Relaxed structures: PbO on TiNBr

In the stack, the two sheets are strained by up to about 3% to share a cell.

The stack (Br18N18O16Pb16Ti18), relaxed in r2SCAN+rVV10:
86
Lattice="8.6715 0 0 1.7184 13.9897 0 0 0 25.5789" pbc="T T F"
Br 6.841 0.777 7.019
Br 3.177 2.332 7.019
Br 8.185 3.886 7.019
Br 4.522 5.439 7.019
Br 0.859 6.995 7.019
Br 5.868 8.55 7.019
Br 2.205 10.104 7.019
Br 7.213 11.658 7.019
Br 3.55 13.213 7.019
Ti 2.504 0.777 9.005
Ti 7.513 2.331 9.005
Ti 3.849 3.886 9.004
Ti 8.859 5.442 9.005
Ti 5.195 6.995 9.005
Ti 1.531 8.548 9.004
Ti 6.541 10.103 9.004
Ti 2.878 11.659 9.004
Ti 7.886 13.212 9.004
N 4.335 -0.001 9.398
N 0.673 1.554 9.397
N 5.681 3.108 9.394
N 2.018 4.664 9.398
N 7.028 6.22 9.397
N 3.363 7.771 9.397
N 8.372 9.325 9.398
N 4.71 10.882 9.395
N 9.717 12.436 9.396
N 6.84 0.777 10.085
N 3.177 2.332 10.085
N 8.186 3.886 10.084
N 4.522 5.44 10.084
N 0.859 6.995 10.087
N 5.868 8.55 10.085
N 2.204 10.104 10.083
N 7.213 11.658 10.085
N 3.551 13.213 10.086
Ti 0 0 10.47
Ti 5.008 1.554 10.468
Ti 1.345 3.109 10.47
Ti 6.354 4.663 10.466
Ti 2.692 6.218 10.471
Ti 7.699 7.772 10.472
Ti 4.035 9.327 10.467
Ti 9.046 10.88 10.469
Ti 5.382 12.435 10.471
Br 4.337 0 12.479
Br 0.666 1.557 12.469
Br 5.684 3.113 12.451
Br 2.023 4.662 12.471
Br 7.025 6.214 12.473
Br 3.363 7.777 12.467
Br 8.374 9.331 12.471
Br 4.703 10.875 12.461
Br 9.722 12.429 12.463
Pb 2.047 1.043 16.134
Pb 5.509 2.79 16.146
Pb 8.974 4.541 16.131
Pb 3.773 6.287 16.133
Pb 7.237 8.039 16.133
Pb 2.034 9.789 16.128
Pb 5.504 11.539 16.138
Pb 8.964 13.289 16.137
O 0.31 0.171 17.375
O 6.379 1.045 17.371
O 3.774 1.918 17.381
O 1.174 2.794 17.361
O 7.244 3.668 17.378
O 4.64 4.542 17.368
O 2.036 5.416 17.372
O 8.107 6.291 17.362
O 5.504 7.165 17.375
O 2.902 8.04 17.359
O 8.972 8.915 17.372
O 6.369 9.788 17.365
O 3.766 10.662 17.373
O 9.835 11.537 17.36
O 7.234 12.413 17.38
O 4.631 13.286 17.366
Pb 4.645 0.169 18.596
Pb 8.115 1.919 18.594
Pb 2.905 3.668 18.594
Pb 6.375 5.417 18.594
Pb 1.169 7.165 18.591
Pb 4.635 8.913 18.592
Pb 8.104 10.661 18.593
Pb 2.897 12.41 18.592
